Relaxed surfaces of Zr3O2 (R-3m)

Miller indices refer to the conventional cell with roughly a = 3.2 Å, c = 23.6 Å. A slab's termination, or an adsorbate's site, needn't be the most stable one. Unless it was free, the lattice is the bulk crystal's, which may come from another functional.

A (0001) slab (8 O and 12 Zr atoms), relaxed in r2SCAN+rVV10 with the first 8 atoms held:
20
Lattice="3.2514 0 0 0 5.6316 0 0 0 30.6513" pbc="T T F"
Zr 1.626 0.939 14
Zr 0 3.754 14
O 0 1.877 15.326
O 1.626 4.693 15.326
Zr 0 0 16.644
Zr 1.626 2.816 16.644
O 1.626 0.939 17.963
O 0 3.754 17.963
O 0 5.597 7.888
Zr 1.626 1.122 8.613
Zr 0 3.778 8.874
O 0 1.738 10.11
O 1.626 4.903 10.1
Zr 1.626 2.815 11.444
Zr 0 5.625 11.511
Zr 0 1.861 19.284
Zr 1.626 4.685 19.32
Zr 1.626 2.795 21.747
Zr 0 0.077 21.941
O 1.626 1.028 22.806

A (0001) slab (4 O and 6 Zr atoms), relaxed in r2SCAN+rVV10 with the first 4 atoms held:
10
Lattice="3.2514 0 0 -1.6257 2.8158 0 0 0 29.3329" pbc="T T F"
Zr 0 0 12.681
O 1.626 0.939 14.007
Zr 0 1.877 15.326
O 0 0 16.644
Zr 0 0 7.515
O 1.626 0.939 8.875
Zr 0 1.877 10.146
Zr 1.626 0.939 17.95
Zr 0 1.877 20.593
O 0 0 21.467

A (01-15) slab (12 O and 18 Zr atoms), relaxed in r2SCAN+rVV10 with the first 10 atoms held:
30
Lattice="3.2514 0 0 1.6257 9.125 0 0 0 27.5741" pbc="T T F"
Zr 1.626 3.669 12.33
O 3.251 2.05 12.453
Zr 1.626 0.436 12.58
O 1.626 7.948 12.706
Zr 3.251 6.328 12.83
Zr 3.251 2.221 14.745
O 1.626 0.601 14.868
Zr 1.626 8.113 14.994
O 3.251 6.499 15.121
Zr 1.626 4.88 15.244
O 3.251 4.939 7.431
O 3.25 1.894 7.589
Zr 1.624 6.546 7.62
Zr 1.625 3.434 7.895
Zr 1.626 0.257 8.1
Zr 3.251 5.127 9.908
Zr 3.251 1.889 10.03
O 1.625 3.495 10.12
O 1.625 0.31 10.333
Zr 1.625 7.782 10.423
Zr 1.626 0.767 17.151
O 1.627 8.238 17.241
O 1.627 5.054 17.454
Zr 3.252 6.66 17.544
Zr 3.252 3.421 17.666
Zr 1.626 8.291 19.474
Zr 1.627 5.115 19.679
Zr 1.628 2.003 19.954
O 3.252 6.655 19.985
O 3.252 3.61 20.143

A (01-18) slab (24 O and 36 Zr atoms), relaxed in r2SCAN+rVV10 with the first 22 atoms held:
60
Lattice="3.2514 0 0 0 21.6908 0 0 0 27.1906" pbc="T T F"
Zr 0 6.946 11.564
Zr 0 17.792 11.564
O 1.626 8.548 11.799
O 1.626 19.393 11.799
Zr 0 10.154 12.04
Zr 0 20.999 12.04
Zr 1.626 1.789 13.119
Zr 1.626 12.635 13.119
O 0 3.396 13.36
O 0 14.241 13.36
Zr 1.626 4.997 13.595
Zr 1.626 15.842 13.595
O 0 6.598 13.831
O 0 17.443 13.831
Zr 1.626 8.205 14.072
Zr 1.626 19.05 14.072
Zr 0 10.685 15.151
Zr 0 21.531 15.151
O 1.626 1.446 15.392
O 1.626 12.292 15.392
Zr 0 3.047 15.627
Zr 0 13.893 15.627
O 1.626 1.874 7.582
Zr 0 0.248 7.7
O 1.626 12.85 7.867
Zr 0 3.265 8.11
Zr 0 14.041 8.078
O 0 7.493 9.084
Zr 1.626 5.829 9.24
Zr 1.626 16.632 9.247
O 0 18.223 9.159
Zr 1.626 19.74 9.354
O 0 10.423 9.587
Zr 1.626 8.894 9.69
Zr 1.626 12.016 9.936
O 0 21.269 9.852
Zr 1.626 1.233 9.984
Zr 0 3.734 11.112
Zr 0 14.511 11.066
O 1.626 5.343 11.391
O 1.626 16.123 11.393
O 1.626 4.716 15.798
O 1.626 15.496 15.8
Zr 0 6.329 16.124
Zr 0 17.105 16.079
Zr 1.626 19.606 17.206
Zr 1.626 8.823 17.254
O 0 21.261 17.338
Zr 1.626 11.946 17.5
O 0 10.416 17.604
Zr 1.626 1.099 17.837
Zr 1.626 4.207 17.943
O 0 2.616 18.031
Zr 1.626 15.01 17.951
O 0 13.346 18.106
Zr 0 6.798 19.112
Zr 0 17.574 19.081
O 1.626 7.989 19.324
Zr 0 20.591 19.491
O 1.626 18.965 19.609

A (0 1 -1 11) slab (14 O and 21 Zr atoms), relaxed in r2SCAN+rVV10 with the first 13 atoms held:
35
Lattice="3.2514 0 0 1.6257 12.9552 0 0 0 26.6603" pbc="T T F"
O 1.626 12.637 11.145
Zr 1.626 1.226 11.629
O 3.251 2.771 12.113
Zr 1.626 8.844 12.357
Zr 1.626 4.32 12.603
O 3.251 10.393 12.846
Zr 1.626 11.937 13.33
O 1.626 0.527 13.814
Zr 3.251 6.6 14.058
Zr 3.251 2.076 14.304
O 1.626 8.149 14.547
Zr 3.251 9.693 15.031
O 1.626 11.238 15.515
Zr 3.251 11.115 7.64
O 3.252 4.466 8.092
Zr 1.626 5.784 8.455
O 3.252 7.29 8.541
Zr 3.251 0.426 9.075
Zr 1.626 8.803 9.116
O 1.627 1.995 9.255
Zr 3.252 3.33 9.906
O 1.626 4.896 10.416
Zr 3.251 11.061 10.652
Zr 3.252 6.595 10.881
Zr 1.625 4.325 15.779
Zr 3.251 12.814 16.008
O 3.251 6.024 16.245
Zr 1.625 7.59 16.755
O 3.251 8.924 17.405
Zr 3.252 2.117 17.544
Zr 1.626 10.494 17.586
O 1.625 3.629 18.12
Zr 3.251 5.135 18.205
O 1.625 6.454 18.568
Zr 3.252 12.76 19.021
